Relaxed point defects in In4AsP3 (Amm2)

Each is one defect in a periodic cell, named by the atoms that it adds and removes. Nearby atoms may have rearranged, and its site needn't be the most stable one. Unless it was free, the lattice is the bulk crystal's, which may come from another functional.

Zn in place of one In atom (As6In23P18Zn, charge -1), loosely relaxed in r2SCAN:
48
Lattice="8.4221 -4.212 5.9572 8.4221 -4.212 -5.9572 8.4221 8.424 0" pbc="T T T"
Zn 16.835 4.209 -5.901
P 8.425 -2.233 -4.597
P 16.847 2.211 -4.605
P 12.632 -2.124 -4.527
P 12.637 2.098 -4.526
In 6.355 -2.166 -3.095
In 10.492 -2.171 -3.091
In 14.735 -2.164 -3.053
In 10.534 2.133 -3.054
In 14.781 2.141 -3.096
In 18.911 2.139 -3.097
As 10.519 -0.024 -1.552
As 14.741 -0.002 -1.555
As 18.955 0.001 -1.557
P 10.528 -4.226 -1.545
P 14.746 -4.231 -1.537
As 6.301 -0.029 -1.55
P 10.523 4.206 -1.542
P 14.74 4.201 -1.547
In 12.635 -4.232 -0.057
In 12.632 4.203 -0.06
In 16.844 4.201 -0.058
In 16.847 -4.283 -0.034
In 4.158 -0.029 -0.033
In 8.408 -0.01 0.004
In 12.63 -0.017 0.004
In 16.849 -0.018 0.001
In 21.094 -0.002 -0.038
In 8.42 4.259 -0.041
P 8.42 -2.122 1.449
P 16.846 -2.144 1.433
P 8.418 2.121 1.43
P 12.64 2.103 1.446
P 16.843 2.098 1.442
P 21.046 2.098 1.446
P 12.645 6.295 1.447
P 12.626 -2.131 1.45
In 6.318 -2.136 2.944
In 10.52 -2.14 2.948
In 14.743 -2.086 2.908
In 10.522 2.054 2.903
In 14.743 2.107 2.942
In 18.945 2.106 2.937
P 10.524 -0.02 4.416
P 14.741 -0.007 4.414
As 10.382 -4.232 4.52
As 14.872 4.198 4.516
In 12.632 -0.015 5.901
